Relaxed structures: P63/mmc Ti(0001) on P4/nmm BaZrN2(001)

12 cells of Ti(0001) on 5 of BaZrN2(001), with [11-20] along [110]; the film is strained by +0.5% and −3.3% in the plane and +0.8% along its normal. The learned potential PET-MAD placed the film on the substrate, for up to three pairs of terminations. DFT then relaxed up to 6 Å on each side of the interface, with the rest of the substrate held and the rest of the film rigid, and the same atoms of each slab alone.

The interface (Ba30N60Ti60Zr30), relaxed in r2SCAN+rVV10:
180
Lattice="4.1627 4.1627 0 -12.488 8.3253 0 0 0 48" pbc="T T F"
Ba 0.008 2.078 6.831
Ba -8.318 6.241 6.831
Ba -4.155 6.241 6.831
Ba 0.007 6.241 6.831
Ba -8.318 10.404 6.831
N -2.086 4.157 7.179
N 2.077 4.157 7.179
N -10.411 8.32 7.179
N -6.248 8.32 7.179
N -2.086 8.32 7.179
Zr -2.081 4.161 9.155
Zr 2.082 4.161 9.155
Zr -10.406 8.323 9.155
Zr -6.243 8.323 9.155
Zr -2.081 8.323 9.155
N -2.082 2.079 9.892
N 2.081 2.079 9.892
N -4.16 4.159 9.889
N 0.002 4.159 9.889
N -6.244 6.242 9.892
N -2.082 6.242 9.892
N -8.323 8.322 9.889
N -4.16 8.322 9.889
N -6.244 10.404 9.892
N -8.323 12.485 9.889
Zr 0 2.081 10.612
Zr -8.325 6.243 10.612
Zr -4.163 6.244 10.612
Zr 0 6.244 10.612
Zr -8.325 10.406 10.612
N 0 2.081 12.602
N -8.325 6.244 12.602
N -4.163 6.244 12.602
N 0 6.244 12.602
N -8.325 10.407 12.602
Ba -6.244 4.163 12.785
Ba -2.081 4.163 12.785
Ba 2.081 4.163 12.785
Ba -10.407 8.325 12.785
Ba -6.244 8.325 12.785
Ba 0 2.081 15.329
Ba -8.325 6.244 15.329
Ba -4.163 6.244 15.329
Ba 0 6.244 15.329
Ba -8.325 10.407 15.329
N -6.244 4.163 15.512
N -2.081 4.163 15.512
N 2.081 4.163 15.512
N -10.407 8.325 15.512
N -6.244 8.325 15.512
Zr -6.244 4.163 17.504
Zr -2.081 4.163 17.504
Zr 2.081 4.163 17.504
Zr -10.407 8.325 17.504
Zr -6.244 8.325 17.504
N 0 0 18.238
N -2.081 2.081 18.238
N 2.081 2.081 18.238
N -4.163 4.163 18.238
N 0 4.163 18.238
N -6.244 6.244 18.238
N -2.081 6.244 18.238
N -8.325 8.325 18.238
N -4.163 8.325 18.238
N -6.244 10.407 18.238
Zr 0 2.081 18.972
Zr -8.325 6.244 18.972
Zr -4.163 6.244 18.972
Zr 0 6.244 18.972
Zr -8.325 10.407 18.972
N 0 2.081 20.963
N -8.325 6.244 20.963
N -4.163 6.244 20.963
N 0 6.244 20.963
N -8.325 10.407 20.963
Ba -6.244 4.163 21.146
Ba -2.081 4.163 21.146
Ba 2.081 4.163 21.146
Ba -10.407 8.325 21.146
Ba -6.244 8.325 21.146
Ba 0 2.081 23.691
Ba -8.325 6.244 23.691
Ba -4.163 6.244 23.691
Ba 0 6.244 23.691
Ba -8.325 10.407 23.691
N -6.244 4.163 23.874
N -2.081 4.163 23.874
N 2.081 4.163 23.874
N -10.407 8.325 23.874
N -6.244 8.325 23.874
Zr -6.217 8.354 25.848
Zr -2.111 4.146 25.877
Zr 2.105 4.189 25.853
Zr -10.418 8.317 25.85
Zr -2.094 8.296 25.873
N 2.092 2.093 26.518
N 0.003 4.167 26.507
N -6.236 6.251 26.492
N -8.315 8.341 26.511
N 0.01 0.014 26.659
N -2.073 2.087 26.678
N -4.2 4.121 26.674
N -2.122 6.207 26.666
N -4.154 8.338 26.667
N -6.231 10.42 26.658
Zr 0.067 2.145 27.319
Zr -4.234 6.226 27.343
Zr -8.258 6.315 27.302
Zr -8.364 10.371 27.3
Zr -0.023 6.165 27.361
Ba 2.396 4.286 29.314
N -8.169 6.492 29.338
Ba -10.532 8.185 29.267
Ba -6.123 8.633 29.281
N -8.468 10.242 29.35
N 0.259 2.211 29.358
Ba -2.261 4.049 29.386
N 0.001 5.987 29.4
N -4.404 6.263 29.382
Ba -2.215 8.204 29.369
Ti 0.602 2.251 31.3
Ti 0.155 5.517 31.34
Ti -4.866 6.423 31.306
Ti -8.098 6.842 31.285
Ti -8.634 10.052 31.325
Ti 2.858 4.429 32.228
Ti -10.902 7.892 32.192
Ti -5.978 9.264 32.226
Ti -1.879 3.074 32.322
Ti -2.427 5.809 32.322
Ti -3.157 8.603 32.289
Ti -4.445 3.861 32.373
Ti -0.092 3.608 34.145
Ti -9.14 8.421 34.132
Ti 2.509 2.705 34.173
Ti -6.525 7.579 34.185
Ti 0.422 0.852 34.252
Ti -0.884 6.299 34.348
Ti -3.785 7.015 34.294
Ti -4.459 9.853 34.323
Ti -7.276 10.489 34.28
Ti -5.778 4.965 34.394
Ti 1.796 5.629 34.391
Ti -2.916 4.272 34.523
Ti 0.978 2.329 36.638
Ti -1.797 3.023 36.638
Ti -4.572 3.716 36.638
Ti 3.059 4.41 36.638
Ti 0.284 5.104 36.638
Ti -2.491 5.798 36.638
Ti -5.266 6.492 36.638
Ti -8.041 7.185 36.638
Ti -10.816 7.879 36.638
Ti -3.185 8.573 36.638
Ti -5.96 9.267 36.638
Ti -8.735 9.96 36.638
Ti 0.46 0.762 39.011
Ti 2.541 2.844 39.011
Ti -0.234 3.538 39.011
Ti -3.009 4.231 39.011
Ti -5.784 4.925 39.011
Ti 1.847 5.619 39.011
Ti -0.928 6.313 39.011
Ti -3.703 7.006 39.011
Ti -6.478 7.7 39.011
Ti -9.253 8.394 39.011
Ti -4.397 9.781 39.011
Ti -7.172 10.475 39.011
Ti 0.956 2.34 41.202
Ti -1.819 3.034 41.202
Ti -4.594 3.728 41.202
Ti 3.037 4.421 41.202
Ti 0.262 5.115 41.202
Ti -2.513 5.809 41.202
Ti -5.288 6.503 41.202
Ti -8.063 7.196 41.202
Ti -10.838 7.89 41.202
Ti -3.207 8.584 41.202
Ti -5.982 9.278 41.202
Ti -8.757 9.972 41.202

The strained slab of P63/mmc Ti(0001) alone (Ti60), relaxed in r2SCAN+rVV10:
60
Lattice="4.1627 4.1627 0 -12.488 8.3253 0 0 0 22.4" pbc="T T F"
Ti 0.949 2.351 6.641
Ti -1.827 3.043 6.646
Ti -4.604 3.736 6.644
Ti 3.03 4.432 6.646
Ti 0.256 5.126 6.643
Ti -2.519 5.819 6.644
Ti -5.295 6.512 6.646
Ti -8.071 7.207 6.645
Ti -10.843 7.902 6.644
Ti -3.215 8.594 6.642
Ti -5.988 9.288 6.643
Ti -8.765 9.98 6.644
Ti 0.44 0.781 8.814
Ti 2.521 2.86 8.816
Ti -0.254 3.554 8.815
Ti -3.031 4.248 8.814
Ti -5.806 4.941 8.816
Ti 1.826 5.635 8.817
Ti -0.948 6.327 8.816
Ti -3.722 7.023 8.815
Ti -6.498 7.718 8.816
Ti -9.273 8.411 8.818
Ti -4.417 9.798 8.815
Ti -7.192 10.493 8.814
Ti 0.962 2.336 11.203
Ti -1.813 3.029 11.203
Ti -4.588 3.723 11.203
Ti 3.044 4.417 11.203
Ti 0.269 5.111 11.203
Ti -2.506 5.804 11.203
Ti -5.282 6.498 11.203
Ti -8.057 7.192 11.203
Ti -10.832 7.886 11.203
Ti -3.2 8.58 11.203
Ti -5.975 9.273 11.203
Ti -8.75 9.967 11.203
Ti 0.444 0.769 13.577
Ti 2.526 2.85 13.577
Ti -0.249 3.544 13.577
Ti -3.024 4.238 13.577
Ti -5.8 4.932 13.577
Ti 1.832 5.626 13.577
Ti -0.943 6.319 13.577
Ti -3.718 7.013 13.577
Ti -6.493 7.707 13.577
Ti -9.268 8.401 13.577
Ti -4.412 9.788 13.577
Ti -7.187 10.482 13.577
Ti 0.941 2.347 15.767
Ti -1.835 3.041 15.767
Ti -4.61 3.734 15.767
Ti 3.022 4.428 15.767
Ti 0.247 5.122 15.767
Ti -2.528 5.816 15.767
Ti -5.303 6.51 15.767
Ti -8.079 7.203 15.767
Ti -10.854 7.897 15.767
Ti -3.222 8.591 15.767
Ti -5.997 9.285 15.767
Ti -8.772 9.978 15.767
